Relaxed structures from a DFT study of the aqueous equilibrium [MoO3(OH)]⁻ + C2H4O3 ⇌ [MoO2(C2H2O3)(OH)(H2O)]⁻; ligand, in any protonation state: glycolate

They can include metastable forms and fragments. Learned potentials proposed many of the starting structures.

A dissolved species (2 C, 3 H, 1 Mo and 6 O atoms, charge -1, singlet), relaxed in B3LYP-D4 in a continuum of water:
12
pbc="F F F"
Mo -0.256 1.358 -0.425
O -1.115 -0.351 -0.729
C -0.743 -1.543 -0.09
C 0.564 -1.313 0.653
O 0.969 -0.079 0.58
O 1.157 -2.204 1.259
H -0.612 -2.357 -0.824
H -1.511 -1.859 0.64
O 1.429 2.287 -0.268
O -0.656 2.013 -1.959
O -1.259 2.096 0.749
H 2.033 1.952 0.414

A dissolved species (2 C, 5 H, 1 Mo and 7 O atoms, charge -1, singlet), relaxed in B3LYP-D4 in a continuum of water:
15
pbc="F F F"
Mo 1.025 0.895 0.38
O 0.035 0.812 -1.282
C -0.461 -0.371 -1.848
C -0.223 -1.537 -0.894
O 0.396 -1.194 0.187
O -0.593 -2.685 -1.16
H 0.048 -0.592 -2.804
H -1.543 -0.286 -2.051
O 1.242 0.287 2.201
O 2.626 0.722 -0.208
O 0.823 2.572 0.697
O -1.399 0.886 1.173
H 1.236 -0.675 2.329
H -1.758 -0.015 1.184
H -1.453 1.18 2.096

A dissolved species (2 C, 3 H, 1 Mo and 6 O atoms, charge -1, singlet), relaxed in B3LYP-D4 in a continuum of water:
12
pbc="F F F"
Mo 1.567 0.179 -0.897
O -0.715 -0.805 -0.609
C -1.296 -0.452 0.639
C -0.487 0.644 1.314
O 0.642 0.959 0.729
O -0.866 1.172 2.35
H -1.287 -1.332 1.302
H -2.336 -0.115 0.519
O 2.987 1.162 -0.77
O 2.099 -1.463 -0.761
O 0.926 0.47 -2.481
H -1.234 -0.42 -1.334

A dissolved species (2 C, 5 H, 1 Mo and 7 O atoms, charge -1, singlet), relaxed in B3LYP-D4 in a continuum of water:
15
pbc="F F F"
Mo -0.452 -1.399 -0.802
O -0.932 0.356 0.703
C -0.39 1.637 0.393
C 0.734 1.451 -0.614
O 0.853 0.268 -1.114
O 1.455 2.405 -0.914
H 0.006 2.121 1.299
H -1.155 2.288 -0.058
O -1.336 -2.359 0.351
O 0.527 -2.501 -1.717
O 1.259 -1.577 0.904
O -1.653 -0.816 -1.909
H 0.925 -1.299 1.772
H 2.022 -1 0.734
H -1.862 0.424 0.972

A dissolved species (2 C, 5 H, 1 Mo and 7 O atoms, charge -1, singlet), relaxed in B3LYP-D4 in a continuum of water:
15
pbc="F F F"
Mo -1.328 0.288 0.282
O -0.603 -0.747 -1.197
C 0.528 -1.568 -1.105
C 1.162 -1.42 0.273
O 0.511 -0.62 1.049
O 2.194 -2.023 0.587
H 1.274 -1.301 -1.875
H 0.257 -2.63 -1.252
O -2.243 1.336 -0.732
O -2.461 -0.808 0.947
O -1.1 1.362 1.877
O 0.513 1.782 -0.448
H -0.311 1.924 1.931
H 1.32 1.7 0.087
H 0.286 2.725 -0.423

A dissolved species (2 C, 3 H, 1 Mo and 6 O atoms, charge -1, singlet), relaxed in B3LYP-D4 in a continuum of water:
12
pbc="F F F"
Mo -0.773 0.178 1.158
O -0.19 -0.869 -0.398
C 0.822 -0.446 -1.273
C 1.369 0.891 -0.793
O 0.785 1.31 0.287
O 2.268 1.497 -1.376
H 0.435 -0.322 -2.301
H 1.651 -1.175 -1.308
O -1.838 1.508 0.978
O 0.033 0.236 2.668
O -1.962 -1.277 1.523
H -2.6 -1.532 0.835

A dissolved species (2 C, 3 H, 1 Mo and 6 O atoms, charge -1, singlet), relaxed in B3LYP-D4 in a continuum of water:
12
pbc="F F F"
Mo -0.999 -1.693 0.029
O 0.508 -0.69 0.598
C 1.265 0.355 0.043
C 0.591 1.727 0.041
O -0.731 1.822 0.078
O 1.27 2.738 -0.025
H 2.201 0.463 0.611
H 1.53 0.141 -1.009
O -1.437 -2.839 1.254
O -0.709 -2.504 -1.475
O -2.252 -0.488 -0.184
H -1.236 0.969 0.039

A dissolved species (2 C, 5 H, 1 Mo and 7 O atoms, charge -1, singlet), relaxed in B3LYP-D4 in a continuum of water:
15
pbc="F F F"
Mo 0.573 -0.374 1.429
O -0.228 -1.039 -0.844
C -0.834 0.049 -1.538
C -0.513 1.398 -0.897
O 0.04 1.371 0.265
O -0.825 2.437 -1.491
H -0.525 0.063 -2.593
H -1.927 -0.083 -1.5
O 2.158 -0.115 0.289
O -1.363 -0.418 1.664
O 1.066 0.437 2.854
O 0.806 -2.043 1.713
H 0.601 -1.274 -1.291
H 2.805 -0.83 0.393
H -1.835 0.421 1.546

A dissolved species with 12 outer waters (2 C, 29 H, 1 Mo and 19 O atoms, charge -1, singlet), relaxed in B3LYP-D4 in a continuum of water:
51
pbc="F F F"
Mo 0.172 1.571 -0.931
O -0.925 1.629 -2.55
C -1.444 0.5 -3.201
C -1.078 -0.759 -2.433
O -0.367 -0.545 -1.388
O -1.45 -1.881 -2.819
H -1.035 0.416 -4.224
H -2.543 0.563 -3.281
O 0.6 0.794 0.797
O 1.744 1.459 -1.595
O -0.033 3.23 -0.554
O -2.021 1.29 0.026
H -0.104 0.251 1.236
H -2.056 0.467 0.552
H -2.162 2.009 0.699
O 0.194 0.569 4.787
H -0.651 0.096 4.757
H 0.868 -0.088 4.478
O 2.367 -1.219 1.209
H 1.751 -1.929 0.922
H 1.839 -0.401 1.029
O -2.216 3.194 1.945
H -1.345 3.015 2.387
H -2.888 2.993 2.614
O 0.271 2.602 2.906
H 0.511 2.076 2.112
H 0.219 1.92 3.618
O 0.133 -2.617 0.32
H 0.009 -1.887 -0.335
H -0.191 -3.403 -0.172
O -1.027 -4.309 -1.561
H -0.41 -4.818 -2.109
H -1.154 -3.458 -2.044
O -2.951 -2.14 -5.132
H -3.322 -3.034 -5.093
H -2.424 -2.052 -4.304
O -1.357 -0.845 1.776
H -0.93 -1.663 1.427
H -1.395 -0.939 2.739
O 2.162 -1.153 3.96
H 2.251 -1.217 2.976
H 2.016 -2.064 4.257
O 4.363 -0.825 -0.62
H 5.122 -1.378 -0.38
H 3.666 -1.039 0.049
O -2.67 3.771 -2.591
H -2.048 3.008 -2.569
H -3.371 3.491 -3.198
O 4.863 1.882 -0.272
H 5.723 1.957 0.166
H 4.726 0.911 -0.387

A dissolved species with 12 outer waters (2 C, 29 H, 1 Mo and 19 O atoms, charge -1, singlet), relaxed in B3LYP-D4 in a continuum of water:
51
pbc="F F F"
Mo 0.356 1.209 -0.769
O -0.607 1.309 -2.448
C -0.979 0.19 -3.206
C -0.669 -1.07 -2.411
O -0.159 -0.835 -1.261
O -0.877 -2.214 -2.854
H -0.417 0.154 -4.157
H -2.056 0.215 -3.447
O 0.685 0.371 0.929
O 1.97 1.15 -1.388
O 0.117 2.841 -0.274
O -1.911 0.919 0.046
H 0.672 -0.616 1.018
H -2.017 -0.008 0.395
H -2.057 1.49 0.841
O -2.354 -0.116 3.643
H -2.278 0.796 3.272
H -1.573 -0.225 4.205
O 1.214 -3.514 -1.212
H 0.445 -3.251 -1.757
H 1.896 -2.83 -1.428
O 0.089 3.749 2.361
H 0.129 3.636 1.388
H 0.793 3.137 2.676
O 3.101 -1.531 -1.642
H 2.647 -0.667 -1.693
H 3.52 -1.512 -0.749
O 4.152 -1.294 0.919
H 4.115 -0.304 0.904
H 3.419 -1.559 1.496
O 3.954 1.44 0.681
H 3.33 1.432 -0.074
H 3.391 1.667 1.453
O 2.047 1.801 2.742
H 1.515 1.192 2.164
H 2.198 1.317 3.567
O 0.536 -2.347 1.186
H 0.791 -2.831 0.357
H 0.931 -2.837 1.922
O -2.158 -1.513 1.249
H -1.253 -1.892 1.228
H -2.233 -1.108 2.145
O -2.222 2.33 2.383
H -2.971 2.934 2.495
H -1.403 2.888 2.472
O -2.027 -2.462 -5.355
H -2.252 -3.4 -5.45
H -1.619 -2.392 -4.46
O -3.938 1.502 -1.748
H -3.221 1.282 -1.108
H -4.758 1.378 -1.248

A dissolved species with 12 outer waters (2 C, 27 H, 1 Mo and 18 O atoms, charge -1, singlet), relaxed in B3LYP-D4 in a continuum of water:
48
pbc="F F F"
Mo -0.125 -0.724 1.146
O -2.003 -0.904 0.546
C -2.409 -1.816 -0.445
C -1.17 -2.448 -1.048
O -0.074 -2.05 -0.483
O -1.202 -3.264 -1.972
H -2.984 -1.305 -1.235
H -3.042 -2.613 -0.015
O 1.737 -0.699 0.69
O -0.282 0.954 1.466
O -0.162 -1.552 2.636
H 2.167 -1.432 0.145
O 0.947 3.537 -0.278
H 1.422 2.755 -0.65
H 1.365 4.307 -0.692
O 2.007 1.205 -1.342
H 1.958 0.607 -0.563
H 1.184 0.988 -1.851
O 3.046 -2.425 -0.813
H 3.404 -1.782 -1.47
H 2.468 -3.03 -1.336
O -3.544 -0.821 2.887
H -4.447 -1.095 2.668
H -3.043 -0.909 2.046
O -3.246 1.584 0.243
H -2.814 0.705 0.308
H -3.326 1.865 1.182
O -1.514 2.875 -1.438
H -2.117 2.486 -0.757
H -0.709 3.173 -0.956
O 1.437 -4.172 -2.286
H 1.66 -4.184 -3.229
H 0.502 -3.861 -2.247
O 3.931 -0.402 -2.506
H 3.708 -0.551 -3.437
H 3.259 0.248 -2.182
O -0.388 0.677 -2.573
H -0.405 0.769 -3.537
H -0.863 1.479 -2.225
O 3.517 0.621 2.308
H 2.908 0.103 1.728
H 3.851 -0.022 2.952
O -3.386 1.94 3.022
H -3.496 0.96 3.086
H -4.207 2.31 3.378
O 1.476 2.268 3.322
H 0.755 1.919 2.766
H 2.249 1.729 3.04

A dissolved species with 12 outer waters (2 C, 27 H, 1 Mo and 18 O atoms, charge -1, singlet), relaxed in B3LYP-D4 in a continuum of water:
48
pbc="F F F"
Mo -0.859 -0.543 -1.202
O -1.47 -2.353 -1.466
C -1.09 -3.45 -0.674
C -0.07 -2.968 0.342
O 0.182 -1.704 0.233
O 0.459 -3.7 1.184
H -0.644 -4.247 -1.294
H -1.959 -3.869 -0.14
O 0.667 0.523 -0.848
O -1.016 -0.088 -2.864
O -2.13 0.214 -0.326
H 1.207 0.4 -0.009
O 2.221 0.465 1.274
H 3.081 0.762 0.894
H 2.338 -0.391 1.742
O -0.143 -1.777 -4.942
H -0.012 -1.222 -5.725
H -0.438 -1.154 -4.246
O 4.237 1.649 -0.168
H 3.573 2.062 -0.77
H 4.671 2.394 0.275
O -1.469 2.784 0.783
H -1.772 1.924 0.435
H -1.047 3.225 0.005
O -2.544 -0.932 2.314
H -2.419 -0.553 1.424
H -1.695 -0.753 2.793
O -0.346 3.959 -1.459
H -0.871 3.503 -2.159
H 0.559 3.6 -1.567
O -1.85 2.561 -3.335
H -1.58 1.622 -3.237
H -1.645 2.783 -4.256
O 0.455 2.087 2.643
H 1.151 1.617 2.132
H -0.221 2.347 1.971
O -0.248 -0.385 3.7
H -0.036 0.526 3.384
H 0.514 -0.93 3.407
O 2.137 2.567 -1.786
H 1.58 1.774 -1.584
H 2.345 2.501 -2.731
O -3.099 -3.616 2.306
H -3.796 -3.71 2.972
H -2.892 -2.648 2.297
O 1.944 -1.9 2.723
H 1.501 -2.618 2.211
H 2.54 -2.341 3.346
